Relaxed structures from a DFT study of the ligand transfer F* + Hacac → acac* + HF, which hands acac to a top Hf atom (originally bonded to 6 F) on HfF4(100)

They can include metastable forms and reference structures, such as a clean host or a free molecule. Learned potentials proposed many of the starting structures, and made any amorphous part.

A slab (C5F128H8Hf32O2), relaxed in r2SCAN+rVV10 with the first 54 atoms held:
175
Lattice="12.5099 0 0 -3.1301 12.1119 0 0 0 30" pbc="T T F"
F 6.862 3.337 6
F -0.847 4.198 6.009
F -0.958 9.393 6
F 3.844 10.254 6.009
F 12.185 1.041 6.611
F 3.534 3.062 6.595
F 4.365 7.097 6.611
F 8.224 9.118 6.595
F 9.27 5.714 6.898
F 1.45 11.769 6.898
F 7.005 0.626 7.086
F -0.815 6.682 7.086
F 9.272 3.13 7.294
F 1.452 9.186 7.294
Hf 7.364 2.529 7.61
Hf 10.753 4.718 7.566
Hf -0.456 8.585 7.61
Hf 2.933 10.774 7.566
F 1.586 2.205 8.095
F 6.276 8.261 8.095
F 4.196 5.037 8.199
F 8.885 11.093 8.199
F 5.468 2.561 8.308
F 10.158 8.617 8.308
F 11.482 2.902 8.389
F 3.661 8.958 8.389
Hf -0.117 1.059 8.47
Hf 3.429 3.119 8.461
Hf 4.573 7.115 8.47
Hf 8.118 9.175 8.461
F 7.421 4.031 8.985
F -0.319 5.206 9.028
F -0.399 10.087 8.985
F 4.371 11.262 9.028
F 1.973 4.347 9.243
F 6.662 10.404 9.243
F 10.512 0.708 9.254
F 3.602 1.217 9.28
F 8.157 1.512 9.276
F 6.129 6.044 9.302
F 2.691 6.764 9.254
F 8.292 7.274 9.28
F 0.337 7.568 9.277
F -1.691 12.1 9.302
F 9.638 5.04 9.384
F 1.818 11.096 9.384
F 0.243 1.979 10.409
F 4.248 3.604 10.396
Hf 7.881 5.522 10.368
Hf 1.084 5.927 10.354
F 4.932 8.034 10.409
F 8.938 9.661 10.396
Hf 0.06 11.578 10.368
Hf 5.774 11.983 10.354
F 7.152 0.325 11.409
F 0.61 4.2 11.445
F 6.289 4.602 11.422
F 2.778 5.401 11.409
F -0.661 6.349 11.416
F -1.532 10.642 11.408
F 7.467 11.457 11.419
F 4.67 0.397 11.496
F 2.284 0.908 11.525
F 9.422 1.506 11.535
F 8.661 3.904 11.457
F 9.349 6.439 11.516
F 6.978 6.981 11.518
F 1.633 7.581 11.498
F 0.85 9.982 11.468
F 5.296 10.262 11.459
F 0.005 0.384 12.345
Hf 0.913 2.278 12.336
F 2.786 3.07 12.34
Hf 4.382 4.426 12.312
F 4.686 6.448 12.342
Hf 5.605 8.321 12.336
Hf 9.079 10.48 12.304
F 7.469 9.143 12.363
F 11.419 2.561 12.715
F 3.609 8.64 12.72
F 9.844 8.624 12.74
F 5.17 2.573 12.758
F -0.273 8.134 13.033
Hf 5.958 0.708 13.108
Hf 9.429 2.884 13.129
F 10.362 4.747 13.057
Hf 10.658 6.768 13.124
Hf 1.607 8.917 13.115
F 2.503 10.812 13.099
F 7.551 2.069 13.156
F 0.892 3.633 13.92
F 5.672 4.776 13.945
F 3.157 4.885 13.936
F -2.111 10.809 13.915
F 4.508 11.817 13.878
F 3.986 0.512 13.952
F 9.756 0.995 14.037
F 1.599 1.229 14.033
F 8.093 4.229 13.987
F -0.223 5.809 13.985
F 8.765 6.573 14.04
F 1.897 7.051 13.999
F 6.296 7.251 14.036
F 5.607 9.65 13.951
F 0.264 10.204 14.049
F 7.876 10.962 13.982
F -1.666 7.574 15.035
Hf 6.122 11.337 15.043
F 6.054 1.321 15.067
F 10.172 3.22 15.057
Hf 1.461 5.274 15.103
Hf 7.14 5.681 15.121
F 2.365 9.257 15.058
Hf -0.669 11.744 15.072
F 8.292 0.749 16.131
F 2.267 3.64 16.06
F 6.766 3.804 16.103
F 6.994 9.781 16.094
F 4.515 10.471 16.138
F -2.468 12.1 16.107
F -0.177 4.442 16.164
F 2.953 6.062 16.242
F 0.575 6.846 16.218
F -1.056 10.018 16.237
F 1.135 11.296 16.158
F 8.859 5.178 16.264
F 5.484 5.909 16.347
F 7.604 7.273 16.311
F 2.818 1.148 16.412
F 10.57 0.039 16.457
Hf 2.645 10.159 16.938
Hf 6.879 1.976 16.991
Hf 10.459 4.119 16.989
Hf -0.9 8.071 16.98
F 4.885 2.349 17.12
F 3.574 8.334 17.145
F 9.604 8.483 17.06
F 11.526 2.305 17.196
F 8.814 2.851 17.267
F 10.886 6.143 17.305
F 0.965 9.029 17.321
F 6.228 0.021 17.423
Hf 12.031 0.443 17.818
Hf 7.666 8.779 17.819
Hf 2.877 2.655 17.875
F 5.874 7.789 17.946
F 3.885 4.439 18.014
Hf 4.165 6.506 17.962
F 8.937 10.566 18.1
F 1.306 1.102 18.39
F 1.396 3.652 18.544
F 2.441 6.504 18.768
F 6.583 10.063 18.784
F 6.896 2.186 18.866
F 10.463 4.102 18.869
F -0.977 8.236 18.852
F 2.82 10.064 18.887
F 8.273 7.728 19.288
F 11.122 0.674 19.449
F 3.615 1.974 19.478
O 5.394 5.767 19.483
H 3.556 8.884 19.561
O 4.129 8.095 19.779
H 8.043 5.426 20.329
C 6.081 6.138 20.483
H 6.862 4.181 20.74
H 5.161 10.417 20.718
C 4.974 8.327 20.78
C 7.153 5.213 20.932
C 5.886 7.376 21.142
C 4.851 9.648 21.433
H 3.81 9.846 21.702
H 7.418 5.365 21.976
H 6.542 7.611 21.966
H 5.479 9.712 22.316

A slab (C5F128H8Hf32O2), relaxed in r2SCAN+rVV10 with the first 54 atoms held:
175
Lattice="12.5099 0 0 -3.1301 12.1119 0 0 0 30" pbc="T T F"
F 6.862 3.337 6
F -0.847 4.198 6.009
F -0.958 9.393 6
F 3.844 10.254 6.009
F 12.185 1.041 6.611
F 3.534 3.062 6.595
F 4.365 7.097 6.611
F 8.224 9.118 6.595
F 9.27 5.714 6.898
F 1.45 11.769 6.898
F 7.005 0.626 7.086
F -0.815 6.682 7.086
F 9.272 3.13 7.294
F 1.452 9.186 7.294
Hf 7.364 2.529 7.61
Hf 10.753 4.718 7.566
Hf -0.456 8.585 7.61
Hf 2.933 10.774 7.566
F 1.586 2.205 8.095
F 6.276 8.261 8.095
F 4.196 5.037 8.199
F 8.885 11.093 8.199
F 5.468 2.561 8.308
F 10.158 8.617 8.308
F 11.482 2.902 8.389
F 3.661 8.958 8.389
Hf -0.117 1.059 8.47
Hf 3.429 3.119 8.461
Hf 4.573 7.115 8.47
Hf 8.118 9.175 8.461
F 7.421 4.031 8.985
F -0.319 5.206 9.028
F -0.399 10.087 8.985
F 4.371 11.262 9.028
F 1.973 4.347 9.243
F 6.662 10.404 9.243
F 10.512 0.708 9.254
F 3.602 1.217 9.28
F 8.157 1.512 9.276
F 6.129 6.044 9.302
F 2.691 6.764 9.254
F 8.292 7.274 9.28
F 0.337 7.568 9.277
F -1.691 12.1 9.302
F 9.638 5.04 9.384
F 1.818 11.096 9.384
F 0.243 1.979 10.409
F 4.248 3.604 10.396
Hf 7.881 5.522 10.368
Hf 1.084 5.927 10.354
F 4.932 8.034 10.409
F 8.938 9.661 10.396
Hf 0.06 11.578 10.368
Hf 5.774 11.983 10.354
F 7.161 0.302 11.427
F 0.608 4.205 11.449
F 6.29 4.599 11.413
F 2.782 5.404 11.415
F -0.669 6.368 11.408
F 5.304 10.257 11.449
F -1.538 10.659 11.413
F 7.469 11.458 11.411
F 4.663 0.4 11.502
F 2.288 0.923 11.516
F 9.437 1.513 11.518
F 8.672 3.914 11.463
F 9.356 6.438 11.508
F 6.98 6.979 11.524
F 1.614 7.565 11.521
F 0.834 9.966 11.459
Hf 0.916 2.274 12.334
Hf 4.388 4.431 12.312
Hf 5.604 8.328 12.333
Hf 9.072 10.484 12.311
F 0.002 0.392 12.351
F 2.786 3.086 12.356
F 4.696 6.45 12.352
F 7.471 9.14 12.373
F 5.165 2.578 12.739
F 11.421 2.572 12.717
F 3.603 8.631 12.698
F 9.86 8.626 12.732
F 2.507 10.811 13.049
Hf 5.95 0.717 13.117
F 7.55 2.061 13.102
Hf 9.426 2.867 13.127
F 10.338 4.756 13.106
Hf 10.659 6.767 13.112
F -0.268 8.127 13.103
Hf 1.613 8.926 13.123
F 0.906 3.618 13.923
F 5.705 4.777 13.929
F -0.186 5.796 13.915
F 5.562 9.684 13.924
F -2.128 10.807 13.92
F 4.027 0.513 14
F 9.708 0.964 14.015
F 1.626 1.213 14.021
F 8.08 4.196 13.994
F 3.186 4.905 13.972
F 8.704 6.61 13.98
F 1.934 7.052 14.032
F 0.26 10.237 14.013
F 7.855 10.977 13.965
F 4.424 11.832 13.985
F 6.294 7.293 14.053
F 6.06 1.489 15.045
F 2.36 9.282 15.036
F 10.164 3.165 15.052
Hf 1.45 5.275 15.079
Hf 7.176 5.706 15.086
F -1.735 7.473 15.058
Hf 6.099 11.32 15.074
Hf -0.67 11.727 15.082
F 2.289 3.647 16.041
F 7.04 9.689 15.978
F -0.191 4.435 16.103
F 8.969 5.211 16.116
F -2.449 12.09 16.114
F 8.301 0.789 16.157
F 6.787 3.93 16.202
F 5.407 5.98 16.19
F 0.507 6.827 16.17
F -1.112 9.953 16.189
F 4.543 10.461 16.207
F 1.071 11.25 16.204
F 2.832 1.155 16.401
F 2.812 6.056 16.429
F 7.443 12.084 16.449
F 7.528 7.172 16.487
Hf 6.855 2.019 16.981
F 11.553 2.24 17.021
Hf 10.475 4.09 16.966
Hf -0.941 8.043 16.985
Hf 2.634 10.146 16.991
F 4.851 2.475 17.126
F 3.553 8.296 17.139
F 9.549 8.415 17.129
F 6.182 0.085 17.334
F 8.803 2.904 17.292
F 0.931 8.969 17.278
F 10.914 6.088 17.386
Hf 12.02 0.444 17.81
Hf 7.607 8.864 17.841
Hf 2.818 2.647 17.857
Hf 4.274 6.472 17.874
F 3.703 4.498 18.144
F 5.79 7.873 18.121
F 8.976 10.572 18.105
F 1.313 1.086 18.381
F 6.513 10.327 18.44
F 1.289 3.624 18.466
H 7.465 5.461 18.565
F 10.764 3.867 18.816
O 8.416 5.515 18.843
F 6.842 2.266 18.852
F -0.978 8.183 18.865
F 2.692 10.139 18.865
O 5.845 5.513 19.022
F 11.137 0.773 19.432
F 3.27 6.9 19.418
F 3.576 2.049 19.49
F 8.137 8.194 19.536
C 8.418 5.45 20.16
H 10.331 6.338 20.234
C 5.984 5.172 20.267
H 4.473 3.781 20.66
C 9.724 5.643 20.814
H 10.26 4.692 20.852
C 7.251 5.195 20.857
H 3.967 5.445 20.922
C 4.798 4.752 21.05
H 9.585 6.013 21.827
H 7.324 5.03 21.921
H 5.039 4.641 22.103

A slab (C5F127H7Hf32O2), relaxed in r2SCAN+rVV10 with the first 54 atoms held:
173
Lattice="12.5099 0 0 -3.1301 12.1119 0 0 0 30" pbc="T T F"
F 6.862 3.337 6
F -0.847 4.198 6.009
F -0.958 9.393 6
F 3.844 10.254 6.009
F 12.185 1.041 6.611
F 3.534 3.062 6.595
F 4.365 7.097 6.611
F 8.224 9.118 6.595
F 9.27 5.714 6.898
F 1.45 11.769 6.898
F 7.005 0.626 7.086
F -0.815 6.682 7.086
F 9.272 3.13 7.294
F 1.452 9.186 7.294
Hf 7.364 2.529 7.61
Hf 10.753 4.718 7.566
Hf -0.456 8.585 7.61
Hf 2.933 10.774 7.566
F 1.586 2.205 8.095
F 6.276 8.261 8.095
F 4.196 5.037 8.199
F 8.885 11.093 8.199
F 5.468 2.561 8.308
F 10.158 8.617 8.308
F 11.482 2.902 8.389
F 3.661 8.958 8.389
Hf -0.117 1.059 8.47
Hf 3.429 3.119 8.461
Hf 4.573 7.115 8.47
Hf 8.118 9.175 8.461
F 7.421 4.031 8.985
F -0.319 5.206 9.028
F -0.399 10.087 8.985
F 4.371 11.262 9.028
F 1.973 4.347 9.243
F 6.662 10.404 9.243
F 10.512 0.708 9.254
F 3.602 1.217 9.28
F 8.157 1.512 9.276
F 6.129 6.044 9.302
F 2.691 6.764 9.254
F 8.292 7.274 9.28
F 0.337 7.568 9.277
F -1.691 12.1 9.302
F 9.638 5.04 9.384
F 1.818 11.096 9.384
F 0.243 1.979 10.409
F 4.248 3.604 10.396
Hf 7.881 5.522 10.368
Hf 1.084 5.927 10.354
F 4.932 8.034 10.409
F 8.938 9.661 10.396
Hf 0.06 11.578 10.368
Hf 5.774 11.983 10.354
F 7.162 0.301 11.43
F 0.607 4.204 11.449
F 6.287 4.601 11.406
F 2.78 5.403 11.416
F -0.668 6.362 11.406
F -1.538 10.659 11.414
F 7.469 11.459 11.412
F 4.666 0.399 11.5
F 2.29 0.924 11.516
F 9.436 1.512 11.521
F 8.665 3.915 11.47
F 9.356 6.44 11.506
F 6.98 6.982 11.519
F 1.616 7.567 11.521
F 0.833 9.97 11.464
F 5.303 10.258 11.452
F 0.005 0.391 12.347
Hf 0.918 2.275 12.332
Hf 4.388 4.431 12.311
F 4.693 6.451 12.349
Hf 5.603 8.328 12.334
Hf 9.071 10.485 12.312
F 2.786 3.087 12.358
F 7.469 9.144 12.374
F 5.166 2.575 12.734
F 11.423 2.564 12.719
F 3.603 8.633 12.707
F 9.855 8.626 12.733
Hf 5.948 0.716 13.117
F 7.552 2.057 13.11
Hf 9.432 2.864 13.131
F 10.346 4.749 13.091
Hf 10.661 6.766 13.106
F -0.268 8.127 13.084
Hf 1.61 8.926 13.13
F 2.501 10.811 13.057
F 0.902 3.62 13.924
F 5.719 4.773 13.908
F -0.198 5.794 13.931
F 5.565 9.68 13.935
F -2.131 10.816 13.923
F 4.018 0.511 13.993
F 9.704 0.965 14.027
F 1.622 1.222 14.022
F 8.101 4.183 14.015
F 3.186 4.906 13.972
F 8.722 6.587 13.986
F 1.925 7.052 14.032
F 6.309 7.287 14.035
F 0.255 10.229 14.032
F 7.85 10.982 13.97
F 4.418 11.822 13.994
F 6.049 1.483 15.044
F -1.724 7.498 15.038
F 2.366 9.28 15.05
F 10.189 3.167 15.057
Hf 1.445 5.27 15.082
Hf 7.182 5.696 15.086
Hf 6.094 11.32 15.082
Hf -0.678 11.741 15.089
F 2.293 3.649 16.046
F 7.042 9.714 15.994
F 0.669 0.014 16.116
F -0.179 4.423 16.135
F 5.386 5.997 16.126
F 8.289 0.768 16.16
F 6.758 3.926 16.174
F 8.947 5.204 16.17
F 0.511 6.834 16.172
F -1.132 9.982 16.195
F 4.542 10.424 16.234
F 1.059 11.26 16.202
F 2.835 1.167 16.414
F 2.804 6.048 16.416
F 7.533 7.186 16.433
F 7.439 12.102 16.473
Hf 6.854 2.023 16.972
Hf 10.468 4.101 16.979
Hf -0.943 8.059 16.97
Hf 2.615 10.164 16.999
F 4.858 2.492 17.146
F 9.548 8.416 17.076
F 11.508 2.271 17.182
F 3.419 8.273 17.242
F 6.167 0.082 17.304
F 8.778 2.899 17.253
F 0.904 8.999 17.279
F 10.907 6.11 17.351
Hf 12.024 0.421 17.84
Hf 4.321 6.49 17.807
Hf 7.634 8.847 17.82
Hf 2.833 2.67 17.879
F 5.743 7.996 17.928
F 9.034 10.547 18.101
F 3.731 4.535 18.161
F 1.303 1.118 18.382
F 1.313 3.667 18.488
F 6.619 10.305 18.557
O 5.937 5.636 18.835
F -1.003 8.218 18.845
F 6.876 2.131 18.853
F 10.476 4.054 18.86
F 2.66 10.173 18.881
F 8.091 7.893 19.395
F 11.186 0.69 19.496
F 3.575 2.045 19.498
O 3.69 6.891 19.655
H 8.334 5.435 19.876
H 7.48 3.916 20.116
C 6.243 5.625 20.078
C 7.522 4.961 20.432
C 4.197 6.778 20.85
C 5.425 6.189 21.078
H 7.736 5.016 21.496
H 3.136 8.376 21.722
H 2.392 6.805 21.942
C 3.352 7.327 21.939
H 5.776 6.134 22.097
H 3.825 7.235 22.913
